Relaxed structures: amorphous SiO2/HfO2 with an oxide layer of 75% Ge and 25% Ag

Each slab has the added oxide between SiO2 below and HfO2 above. Learned potentials melted, quenched and relaxed it. DFT then relaxed only its middle, for up to 12 steps.

A slab (Ag2Ge6Hf24O109Si24), relaxed in r2SCAN:
165
Lattice="10.5 0 0 0 10.5 0 0 0 29" pbc="T T F"
O 3.78 10.468 5.207
O 1.109 0.936 5.285
O 9.047 0.356 5.496
O 6.567 9.819 5.465
O 8.426 7.992 5.624
Si 2.573 0.771 5.966
Si 8.095 9.594 5.998
Si 10.237 1.318 6.12
O 10.096 2.97 6.131
O 6.473 6.124 6.122
Si 5.128 10.182 6.131
O 3.135 2.263 6.305
O 8.878 5.301 6.37
Si 7.968 6.648 6.479
O 5.051 3.951 6.65
O 5.435 1.147 6.813
O 4.681 8.892 7.016
Si 4.541 2.48 7.101
Si 9.962 4.317 7.093
Si 5.628 5.337 7.273
O 0.673 5.413 7.372
O 2.347 10.496 7.402
O 8.275 9.634 7.61
O 10.433 0.871 7.675
O 2.32 7.533 7.791
O 4.578 6.407 7.881
O 7.896 7.128 8.049
Si 3.906 7.888 8.03
Si 0.96 6.769 8.266
O 10.276 7.886 8.254
Si 1.273 0.52 8.506
O 9.624 3.639 8.54
O 6.603 4.826 8.472
Si 8.754 8.41 8.562
O 4.354 2.448 8.707
O 1.81 2.002 8.982
O 4.314 8.44 9.471
Si 3.046 2.867 9.598
O 2.9 4.493 9.634
O 1.289 6.466 9.823
O 1.036 10.079 9.805
Si 6.917 5.125 10.007
O 8.286 8.794 10.031
Si 9.409 3.545 10.173
O 6.348 6.598 10.305
O 8.487 4.892 10.398
Si 2.478 5.721 10.636
Si 5.068 7.548 10.588
O 8.552 2.28 10.797
O 6.03 4.089 10.879
O 0.313 3.442 11.025
O 3.847 6.552 11.059
O 2.925 2.545 11.193
O 5.845 8.693 11.443
Si 7.476 8.945 11.43
Si 1.036 10.029 11.464
Si 1.442 2.569 11.882
O 7.71 10.491 11.894
O 0.91 1.066 11.963
O 1.731 5.397 12.031
O 2.374 9.316 12.024
Si 7.958 1.55 12.14
O 10.276 9.334 12.19
Si 6.171 3.715 12.434
O 6.486 2.139 12.545
O 8.098 7.914 12.474
O 7.518 4.407 13.046
O 4.822 4.238 13.182
O 8.939 1.802 13.45
O 1.692 3.071 13.415
O 4.586 10.162 13.436
O 3.222 6.741 13.731
Hf 1.141 6.034 13.775
Hf 9.434 8.53 13.786
Hf 3.031 8.9 13.834
Ge 4.671 5.76 14.019
O 9.441 6.362 14.113
O 0.997 7.95 14.142
O 6.317 6.455 14.216
Ge 7.972 5.361 14.42
O 7.524 9.339 14.647
Ge 5.779 9.761 14.609
Si 9.239 2.27 14.973
Si 1.623 3.179 15.037
O 4.795 8.303 15.144
O 2.26 10.261 15.11
O 9.064 3.872 15.217
O 0.425 1.948 15.303
O 1.201 4.735 15.255
O 9.87 9.831 15.455
O 4.383 5.42 15.69
Ge 0.819 0.136 15.976
O 5.993 0.324 15.969
O 2.844 2.938 16.036
O 8.495 1.478 16.123
O 7.441 5.404 16.128
Hf 5.967 7.077 16.383
Hf 7.868 10.176 16.696
Ag 3.962 0.832 16.831
O 7.814 7.905 16.857
Hf 3.811 4.367 17.323
Hf 8.877 4.593 17.421
O 10.296 3.152 17.648
O 5.524 8.692 17.628
O 1.198 0.118 17.663
O 4.999 2.867 17.81
O 10.065 6.248 17.794
O 5.114 5.964 17.857
Ag 3.442 8.55 17.942
O 9.371 9.277 18.119
O 7.108 0.414 18.48
O 2.378 5.097 18.49
Ge 8.694 7.555 18.473
O 7.835 5.829 18.706
O 8.039 3.1 18.879
O 1.688 8.009 18.932
Ge 9.802 2.686 19.265
Hf 0.439 9.576 19.275
Hf 6.104 2.441 19.379
Hf 0.943 6.114 19.358
Hf 5.959 9.536 19.44
Hf 6.063 6.225 19.603
O 7.36 8.05 19.603
O 10.091 1.044 19.859
O 9.97 7.711 19.937
O 4.989 0.827 19.968
O 5.316 4.312 19.972
O 10.204 4.319 19.95
O 4.84 7.809 20.038
O 0.873 2.591 21.605
O 6.126 2.591 21.611
O 0.876 6.087 21.604
O 6.126 6.092 21.612
O 0.875 9.588 21.605
O 6.129 9.588 21.61
O 3.601 2.594 21.807
O 8.847 2.592 21.799
O 3.599 6.095 21.806
O 8.849 6.095 21.798
O 3.598 9.595 21.807
O 8.85 9.592 21.799
Hf 4.715 0.844 22.099
Hf 9.964 0.844 22.087
Hf 4.715 4.345 22.096
Hf 9.963 4.343 22.085
Hf 4.713 7.846 22.098
Hf 9.965 7.843 22.086
Hf 2.127 2.592 23.192
Hf 7.38 2.59 23.193
Hf 2.127 6.091 23.192
Hf 7.382 6.093 23.193
Hf 2.125 9.592 23.193
Hf 7.383 9.589 23.193
O 0.834 0.842 23.56
O 3.274 0.843 23.622
O 6.088 0.842 23.568
O 8.53 0.842 23.615
O 0.834 4.343 23.56
O 3.275 4.343 23.62
O 6.087 4.345 23.568
O 8.528 4.343 23.612
O 0.833 7.843 23.56
O 3.273 7.843 23.621
O 6.087 7.847 23.567
O 8.53 7.841 23.616

A slab (Ag2Ge6Hf24O109Si24), relaxed in r2SCAN:
165
Lattice="10.5 0 0 0 10.5 0 0 0 29" pbc="T T F"
O 0.8 4.905 5.222
O 2.121 7.28 5.206
O 3.674 9.359 5.511
O 4.831 1.484 5.616
O 0.813 2.128 5.568
O 10.127 7.461 5.577
O 3.021 3.514 5.683
Si 0.868 6.426 5.79
O 6.137 9.443 5.847
Si 1.425 3.586 5.971
O 0.05 10.174 5.98
Si 4.831 10.38 6.09
Si 3.241 7.932 6.178
Si 4.372 2.923 6.371
O 5.405 4.219 6.356
O 4.287 6.705 6.362
Si 9.913 8.779 6.531
O 6.742 6.724 6.599
Si 0.687 0.964 6.717
Si 6.857 8.357 6.843
O 8.355 8.876 6.761
Si 5.452 5.758 6.969
O 1.055 6.288 7.409
O 2.126 0.716 7.46
O 1.073 3.748 7.546
O 2.691 8.242 7.696
O 4.603 10.493 7.682
O 10.264 1.556 7.941
O 4.023 2.496 7.914
O 0.096 8.623 7.993
Si 3.498 0.993 8.312
Si 1.317 7.613 8.299
O 6.269 8.581 8.329
O 5.309 5.519 8.576
Si 0.381 2.865 8.7
O 9.801 3.636 9.644
O 3.442 0.568 9.827
O 1.561 2.463 9.783
Si 6.585 9.173 9.778
O 1.37 7.225 9.869
O 6.554 0.236 10.147
Si 5.327 5.649 10.157
O 7.986 8.561 10.266
O 9.43 6.569 10.5
O 6.792 6.176 10.579
O 5.035 4.192 10.754
O 4.103 6.553 10.777
O 5.491 8.601 10.803
Si 8.024 7.13 11.022
Si 0.434 6.685 11.081
Si 9.97 3.941 11.248
Si 3.343 0.109 11.361
Si 1.738 2.299 11.407
O 0.595 5.119 11.498
O 3.081 9.016 11.489
Si 4.273 7.94 11.588
Si 6.332 0.481 11.771
O 1.971 0.772 11.905
O 3.109 2.984 11.923
O 8.479 4.08 11.9
O 4.716 0.674 12.037
O 7.343 1.723 11.982
O 0.288 2.739 12.009
Si 4.434 3.879 12.226
O 0.635 7.598 12.401
O 8.01 7.269 12.621
Si 7.427 3.123 12.729
O 6.77 9.869 12.827
O 5.858 3.487 13.006
O 3.849 5.009 13.169
O 4.656 7.788 13.166
Hf 6.728 8.139 13.796
Si 0.997 7.832 13.974
O 8.097 3.068 14.222
O 1.55 9.356 14.198
O 10.036 0.874 14.473
O 2.085 6.73 14.461
Hf 4.154 6.239 14.672
O 6.116 6.407 14.66
O 10.204 7.595 14.933
Ag 0.894 4.956 15.038
Ge 1.079 0.284 15.062
O 2.277 1.539 15.15
Ge 9.27 2.251 15.261
O 7.563 8.77 15.469
Ag 6.973 4.587 15.562
O 10.409 3.333 15.97
O 4.123 4.48 15.988
O 8.077 1.582 16.402
Hf 3.126 2.777 16.436
Hf 8.994 7.92 16.425
O 4.17 7.041 16.569
O 0.7 10.208 16.726
O 4.594 1.617 17.028
O 7.985 6.283 16.983
Hf 4.122 5.726 17.898
O 8.877 9.396 17.907
O 2.755 4.1 18.028
Hf 7.906 0.655 18.058
O 2.148 1.725 18.136
O 10.219 7.322 18.123
O 3.104 9.788 18.22
Ge 0.869 0.527 18.265
O 6.172 4.886 18.322
Ge 4.367 0.525 18.409
O 5.998 10.213 18.359
O 9.823 1.412 18.488
Ge 7.862 5.68 18.635
O 2.314 6.638 18.558
O 9.599 4.894 18.658
Ge 0.667 6.108 19.071
O 7.625 2.212 19.383
O 4.616 7.373 19.351
O 7.742 7.267 19.541
O 4.437 1.929 19.611
Hf 2.768 8.401 19.646
O 0.816 9.847 19.646
Hf 9.556 8.541 19.684
Hf 2.553 3.095 19.758
Hf 9.647 3.103 19.752
Hf 5.989 3.432 19.781
Hf 6.104 8.686 19.784
O 1.002 4.672 20.136
O 4.273 4.503 20.198
O 7.75 4.616 20.233
O 7.894 9.826 20.228
O 0.833 2.204 20.279
O 4.378 9.755 20.309
O 0.729 7.387 20.357
O 2.595 3.476 21.84
O 6.092 3.478 21.842
O 9.594 3.472 21.844
O 2.595 8.724 21.856
O 6.093 8.725 21.856
O 9.593 8.721 21.854
O 9.595 0.745 22.048
O 2.595 0.75 22.043
O 6.097 0.75 22.045
O 2.594 6.002 22.041
O 6.1 6.002 22.046
O 9.597 6 22.041
Hf 0.845 4.888 22.326
Hf 4.346 4.89 22.326
Hf 7.847 4.888 22.329
Hf 0.846 10.136 22.339
Hf 4.345 10.137 22.339
Hf 7.844 10.136 22.341
Hf 2.596 2.226 23.425
Hf 6.096 2.226 23.426
Hf 9.596 2.221 23.428
Hf 2.596 7.469 23.435
Hf 6.097 7.471 23.437
Hf 9.597 7.468 23.435
O 0.848 3.517 23.797
O 4.342 3.518 23.797
O 7.841 3.515 23.799
O 0.846 8.763 23.811
O 4.344 8.764 23.811
O 7.841 8.762 23.812
O 0.846 1.078 23.858
O 4.346 1.079 23.856
O 7.846 1.077 23.861
O 0.845 6.322 23.857
O 4.345 6.323 23.855
O 7.851 6.322 23.859

A slab (Ag2Ge6Hf24O109Si24), relaxed in r2SCAN:
165
Lattice="10.5 0 0 0 10.5 0 0 0 29" pbc="T T F"
O 8.537 1.519 5.314
O 7.318 6.586 5.416
O 7.627 9.33 5.35
O 9.685 7.836 5.546
O 8.149 4.062 5.589
O 0.241 3.421 5.657
O 1.026 5.926 5.82
Si 7.677 0.293 6.044
Si 9.214 2.897 5.973
O 5.529 4.662 5.961
Si 8.112 7.9 5.98
O 2.837 4.144 6.208
Si 7.079 5.138 6.15
Si 0.442 7.311 6.399
O 6.146 0.677 6.478
Si 1.261 4.443 6.458
O 1.574 8.473 6.664
Si 4.309 4.074 6.886
O 4.557 2.524 7.199
O 8.451 0.153 7.462
O 9.367 2.627 7.571
O 7.882 7.853 7.601
O 7.405 5.312 7.742
Si 5.653 1.527 7.797
O 10.353 6.924 7.849
O 3.285 7.091 7.962
Si 2.449 8.462 8.048
O 0.984 4.418 8.077
Si 8.473 1.536 8.331
O 4.376 4.827 8.321
O 7.002 2.208 8.4
O 3.362 9.729 8.396
Si 7.291 6.694 8.59
O 5.745 7.101 8.738
Si 4.351 6.326 8.897
O 4.992 0.815 9.042
O 1.298 8.658 9.16
Si 0.283 7.467 9.307
Si 0.978 4.638 9.698
O 8.85 1.151 9.89
Si 4.041 10.139 9.866
O 1.056 6.23 10.008
O 7.887 6.273 10.001
O 9.6 8.132 10.137
O 2.321 3.973 10.411
O 4.032 6.233 10.505
O 10.114 4.248 10.564
O 3.402 8.712 10.566
O 3.093 0.682 10.718
O 5.476 9.932 10.808
Ag 6.501 1.511 10.896
Si 8.55 7.323 11.034
O 0.625 1.478 11.069
Si 9.622 0.972 11.315
Si 3.721 7.499 11.515
O 7.434 8.32 11.52
O 4.772 3.324 11.707
Si 1.996 1.014 11.809
Si 3.083 3.682 11.794
Si 6.081 9.019 11.995
O 9.671 10.012 12.03
Si 9.881 4.945 12.062
O 9.263 6.441 12.155
O 5.013 7.889 12.44
O 8.912 1.805 12.511
O 2.554 2.368 12.544
O 0.903 5.036 12.586
O 2.532 7.16 12.557
O 1.665 10.448 12.976
O 8.92 4.147 13.083
O 3.274 4.739 13.062
O 6.664 10.12 13.06
Ge 5.151 3.445 13.429
Si 2.039 5.859 13.375
Ge 0.049 10.017 13.58
Si 9.259 2.729 13.831
O 5.634 1.935 14.248
O 0.302 2.983 14.331
O 0.069 8.467 14.288
O 5.92 4.462 14.499
Ge 6.084 0.183 14.558
O 9.924 0.584 14.842
O 1.518 6.224 14.826
O 6.336 7.477 14.839
O 4.624 9.861 14.974
O 8.266 2.458 15.056
O 2.36 1.276 15.456
Ge 1.236 2.542 15.737
O 3.919 6.183 15.712
O 7.247 0.108 15.806
Hf 0.976 7.796 15.885
Ge 7.275 6.536 15.966
Hf 4.738 7.949 16.006
Hf 6.61 3.075 16.127
O 8.756 7.4 16.25
O 2.692 8.742 16.179
O 2.17 3.943 16.251
O 7.587 4.855 16.36
Hf 8.946 0.744 16.65
Hf 3.513 0.234 16.672
Ge 3.505 4.918 16.81
O 5 1.643 17.012
O 0.181 2.198 17.157
O 5.036 4.087 17.175
O 6.059 6.933 17.308
O 10.442 9.518 17.374
O 7.792 2.216 17.547
O 4.933 9.361 17.536
O 0.433 6.792 17.561
Hf 9.134 7.956 18.124
O 2.405 0.458 18.294
Ag 8.914 4.15 18.261
O 3.044 5.639 18.322
O 7.934 9.637 18.284
Hf 4.804 2.681 18.831
O 2.931 2.957 18.914
O 8.134 6.411 18.944
Hf 1.052 2.586 19.145
Hf 6.117 9.704 19.086
Hf 6.244 6.168 19.213
Hf 1.496 6.425 19.237
Hf 1.189 9.671 19.177
O 2.425 8.14 19.295
O 0.319 4.413 19.572
O 0.121 0.912 19.736
O 5.272 0.904 19.679
O 5.431 4.4 19.707
O 5.477 7.922 19.744
O 10.393 7.989 19.741
O 6.542 2.68 21.347
O 6.54 6.184 21.349
O 6.54 9.69 21.345
O 1.294 2.675 21.367
O 1.293 6.179 21.37
O 1.294 9.682 21.369
O 4.011 6.183 21.547
O 4.011 9.683 21.549
O 4.013 2.682 21.551
O 9.267 2.676 21.555
O 9.267 6.18 21.558
O 9.267 9.679 21.553
Hf 5.13 0.933 21.83
Hf 10.385 0.928 21.85
Hf 5.129 4.433 21.83
Hf 5.128 7.934 21.828
Hf 10.382 4.428 21.852
Hf 10.383 7.931 21.852
Hf 2.549 2.679 22.949
Hf 7.79 2.678 22.936
Hf 2.549 6.181 22.95
Hf 7.79 6.181 22.936
Hf 7.79 9.682 22.934
Hf 2.549 9.681 22.95
O 1.254 0.932 23.327
O 6.498 0.937 23.306
O 1.252 4.43 23.326
O 6.497 4.435 23.303
O 1.253 7.932 23.327
O 6.498 7.94 23.299
O 3.698 0.93 23.367
O 8.94 0.927 23.368
O 3.696 4.432 23.365
O 8.936 4.428 23.367
O 3.697 7.931 23.366
O 8.938 7.931 23.369

A slab (Ag2Ge6Hf24O109Si24), relaxed in r2SCAN:
165
Lattice="10.5 0 0 0 10.5 0 0 0 29" pbc="T T F"
O 0.289 7.352 5.278
O 8.168 8.371 5.276
O 7.539 0.433 5.436
O 5.524 9.154 5.408
O 8.546 5.795 5.486
O 2.95 8.216 5.483
O 7.878 3.098 5.812
Si 9.219 7.242 5.811
Si 7.068 9.426 5.878
O 3.415 0.221 6.138
Si 4.06 9.236 6.137
O 9.895 1.526 6.205
O 10.325 4.081 6.183
Si 1.636 7.568 6.204
Si 8.265 1.59 6.313
O 1.94 2.366 6.331
Si 8.732 4.411 6.304
Si 0.412 2.685 6.748
O 2.099 6.208 6.977
Si 2.875 1.327 7.182
O 9.375 7.399 7.428
O 1.203 8.597 7.394
O 7.112 9.356 7.51
O 4.313 8.902 7.688
O 4.19 2.051 7.828
O 8.316 4.594 7.848
O 7.849 1.303 7.892
O 9.588 9.929 8.142
Si 10.303 8.498 8.191
O 1.874 0.763 8.372
O 0.317 2.795 8.377
O 5.764 4.244 8.377
O 3.12 4.274 8.402
Si 2.657 5.803 8.451
Si 8.041 10.284 8.477
Si 4.426 3.384 8.73
O 3.954 6.67 8.907
Si 7.23 4.504 9.022
Si 4.128 8.268 9.131
Si 0.919 1.671 9.371
O 1.517 5.989 9.565
O 10.438 8.08 9.732
O 7.395 5.91 9.882
O 2.834 8.842 9.907
O 7.769 9.941 10.028
O 7.516 3.341 10.109
O 5.38 8.602 10.115
O 10.17 1.093 10.259
O 4.536 3.016 10.275
O 1.919 2.177 10.532
Si 0.633 6.871 10.573
O 4.98 0.593 11.074
O 9.944 5.894 11.082
Si 8.347 6.117 11.232
Ag 5.242 6.066 11.315
Si 2.513 8.873 11.517
Si 8.005 9.301 11.526
Si 5.224 9.548 11.467
Si 4.749 2.135 11.598
O 8.197 7.688 11.598
Si 7.493 3.334 11.74
O 1.497 7.627 11.731
Si 9.756 1.184 11.849
O 1.925 10.323 11.836
Si 2.013 1.44 11.989
O 8.644 2.302 12.181
O 7.8 4.895 12.198
O 9.169 10.199 12.215
O 6.083 2.748 12.303
O 3.793 4.966 12.338
O 3.977 8.847 12.257
O 6.591 9.482 12.307
O 3.426 1.995 12.542
O 0.563 1.671 12.714
Ge 3.262 5.205 13.941
O 1.563 5.729 13.954
O 2.112 8.324 14.494
O 9.854 7.69 14.606
O 3.432 3.709 14.894
O 4.286 6.319 14.865
O 2.643 0.939 15.031
Ge 0.966 7.019 14.988
O 7.205 7.368 15.448
Ge 2.443 9.726 15.532
Ag 9.832 1.224 15.846
Ge 2.54 2.535 15.824
Ge 8.703 8.241 15.805
Hf 5.346 7.442 16.03
O 8.112 9.883 16.036
O 4.089 9.248 16.118
O 0.917 3.088 16.2
O 0.836 9.758 16.243
O 0.724 6.208 16.513
O 3.369 2.692 17.398
O 9.266 8.171 17.542
O 5.359 6.109 17.564
Hf 0.494 4.521 17.666
O 9.211 3.093 17.828
O 5.967 8.51 17.775
O 9.087 5.475 17.931
O 2.511 0.326 17.989
O 5.978 0.522 17.974
O 2.501 8.304 17.982
O 9.546 0.278 18.122
O 6.313 3.603 18.068
O 2.494 5.231 18.081
Hf 7.677 9.778 18.135
Hf 4.328 4.397 18.189
Hf 0.808 9.623 18.255
Hf 4.228 9.652 18.277
Ge 7.933 4.2 18.596
O 0.912 2.927 19.117
Hf 9.377 6.986 19.33
Hf 2.586 1.81 19.364
Hf 9.626 1.804 19.422
Hf 2.378 6.867 19.361
Hf 5.913 7.097 19.396
Hf 6.066 1.885 19.459
O 0.558 8.12 19.573
O 7.706 8.209 19.566
O 4.282 2.999 19.679
O 0.582 5.638 19.707
O 4.263 8.204 19.703
O 7.712 0.473 19.849
O 7.538 5.612 19.795
O 0.825 0.475 19.896
O 4.264 0.466 19.879
O 7.877 2.959 19.917
O 4.294 5.661 19.854
O 2.474 1.57 21.517
O 5.97 1.567 21.516
O 9.473 1.565 21.516
O 2.466 6.818 21.512
O 5.973 6.816 21.514
O 9.475 6.815 21.514
O 2.471 4.292 21.707
O 5.973 4.29 21.707
O 9.473 4.287 21.703
O 2.473 9.544 21.708
O 5.972 9.54 21.706
O 9.473 9.539 21.705
Hf 0.723 0.16 21.999
Hf 4.223 0.16 22
Hf 7.723 0.158 21.998
Hf 0.721 5.409 21.996
Hf 4.222 5.407 21.995
Hf 7.724 5.407 21.996
Hf 2.472 2.824 23.1
Hf 5.972 2.822 23.099
Hf 9.472 2.823 23.098
Hf 2.471 8.072 23.096
Hf 5.972 8.073 23.096
Hf 9.473 8.072 23.097
O 0.722 1.532 23.471
O 4.223 1.533 23.472
O 7.722 1.531 23.468
O 0.72 3.974 23.525
O 4.221 3.974 23.525
O 7.724 3.973 23.526
O 0.722 6.781 23.47
O 4.218 6.782 23.463
O 7.724 6.781 23.466
O 0.721 9.223 23.526
O 4.223 9.223 23.525
O 7.721 9.222 23.525

A slab (Ag2Ge6Hf24O109Si24), relaxed in r2SCAN:
165
Lattice="10.5 0 0 0 10.5 0 0 0 29" pbc="T T F"
O 8.62 4.161 5.211
O 5.714 4.137 5.404
O 0.747 5.16 5.369
O 2.702 7.331 5.497
O 5.277 7.773 5.683
O 3.892 2.138 5.831
O 7.341 6.293 5.821
Si 7.195 4.681 5.882
Si 10.064 4.243 6.031
O 3.81 9.864 6.008
O 3.202 4.806 6.12
Si 2.022 5.938 6.086
Si 4.367 3.67 6.254
Si 3.845 8.242 6.251
O 0.061 2.708 6.38
Si 6.628 7.547 6.537
O 7.486 8.92 6.469
O 9.301 0.423 6.65
Si 3.911 0.792 6.789
Si 8.727 9.537 7.301
O 7.202 4.192 7.42
O 9.757 8.275 7.383
Si 9.943 1.676 7.504
O 9.688 4.899 7.482
O 1.394 6.51 7.469
O 2.667 0.768 7.8
O 5.21 1.019 7.785
O 4.679 3.568 7.843
O 3.847 7.892 7.855
O 6.277 7.185 8.104
Si 0.535 7.675 8.189
Si 8.517 4.153 8.339
O 1.433 8.998 8.433
O 8.979 2.593 8.456
O 0.371 0.977 8.636
Si 1.675 0.043 8.837
Si 5.148 2.332 8.772
O 8.257 10.079 8.751
Si 4.896 7.31 8.962
O 4.456 5.889 9.548
O 6.475 2.653 9.63
O 0.087 7.01 9.627
O 8.184 4.909 9.691
O 4.059 1.936 9.893
O 4.963 8.376 10.21
O 2.192 0.193 10.376
O 2.058 5.457 10.384
Si 8.387 10.016 10.386
Si 0.646 6.077 10.841
Si 3.553 5.644 10.867
O 7.942 8.524 10.893
O 9.884 10.275 10.88
O 7.391 0.657 11.046
Si 3.38 1.051 11.046
Si 6.936 2.203 11.129
O 10.379 4.633 11.086
Si 8.765 4.619 11.159
O 8.172 3.179 11.631
O 4.196 4.436 11.654
Si 4.952 7.784 11.749
O 6.213 6.778 11.785
O 4.331 0.111 11.937
O 3.584 6.935 11.855
O 8.534 5.973 11.975
Si 7.707 7.361 11.984
Ag 0.056 1.259 12.126
O 2.943 2.194 12.126
O 5.711 2.448 12.164
O 0.692 7.017 12.174
Si 4.264 3.113 12.523
O 5.136 8.631 13.095
Si 4.799 10.169 13.443
O 8.024 7.935 13.454
Ge 0.998 7.113 13.893
O 6.181 0.381 13.954
O 4.116 3.302 14.088
Ge 0.603 2.013 14.363
O 1.819 5.737 14.538
O 7.757 5.114 14.641
O 1.577 8.548 14.605
O 3.746 10.341 14.616
Ge 8.208 6.785 14.773
O 10.008 6.645 14.863
O 1.733 3.232 15.054
O 9.804 3.239 15.055
O 1.332 0.803 15.464
Ge 6.516 0.961 15.549
O 6.211 2.776 15.546
Ge 4.788 3.922 15.539
O 4.975 5.618 15.455
O 8.273 1.19 15.652
Hf 0.46 4.815 15.704
Hf 2.654 9.439 16.041
Hf 7.996 3.734 16.117
O 7.353 7.527 16.062
O 4.178 8.333 16.713
Hf 5.6 6.896 16.844
O 5.805 0.222 16.911
Hf 2.142 2.255 16.857
O 3.945 3.373 16.974
O 9.286 5.124 17.011
Ge 8.987 1.086 17.339
O 1.234 4.055 17.357
O 6.736 4.777 17.403
O 3.055 0.5 17.458
O 0.213 1.209 17.62
O 8.33 2.602 17.846
O 8.472 10.016 17.809
O 1.427 9.034 17.91
O 4.59 5.966 18.305
Hf 4.885 0.243 18.694
O 6.996 7.266 18.683
Hf 8.276 5.494 18.784
O 1.651 6.222 18.853
O 5.181 2.051 19.014
O 1.97 2.268 18.988
Hf 5.028 4.038 18.998
Hf 1.419 0.33 19.096
O 9.494 7.259 19.114
Hf 1.352 4.254 19.336
Hf 8.151 8.84 19.303
Hf 0.869 7.831 19.39
O 9.941 4.681 19.837
Ag 4.746 7.299 19.821
O 6.416 9.836 19.797
O 3.266 4.478 19.931
O 6.676 4.726 19.902
O 10.244 9.811 19.881
O 3.167 10.052 19.86
O 1.332 3.301 21.5
O 4.831 3.307 21.497
O 8.339 3.301 21.499
O 1.336 8.55 21.507
O 4.835 8.555 21.505
O 8.344 8.55 21.508
O 1.331 0.579 21.703
O 4.833 0.581 21.697
O 8.336 0.577 21.701
O 1.334 5.829 21.7
O 4.835 5.833 21.692
O 8.336 5.83 21.697
Hf 3.085 4.719 21.981
Hf 6.584 4.72 21.98
Hf 10.085 4.716 21.985
Hf 3.082 9.967 21.99
Hf 6.583 9.968 21.989
Hf 10.085 9.965 21.994
Hf 1.332 2.056 23.087
Hf 4.832 2.056 23.081
Hf 8.334 2.054 23.085
Hf 1.335 7.302 23.092
Hf 4.837 7.303 23.087
Hf 8.338 7.301 23.091
O 3.083 0.91 23.512
O 6.581 0.91 23.51
O 10.082 0.908 23.515
O 10.083 3.35 23.461
O 3.082 3.351 23.456
O 6.581 3.35 23.451
O 3.088 6.156 23.509
O 6.585 6.157 23.508
O 10.084 6.155 23.513
O 3.084 8.599 23.463
O 6.586 8.599 23.461
O 10.088 8.597 23.47
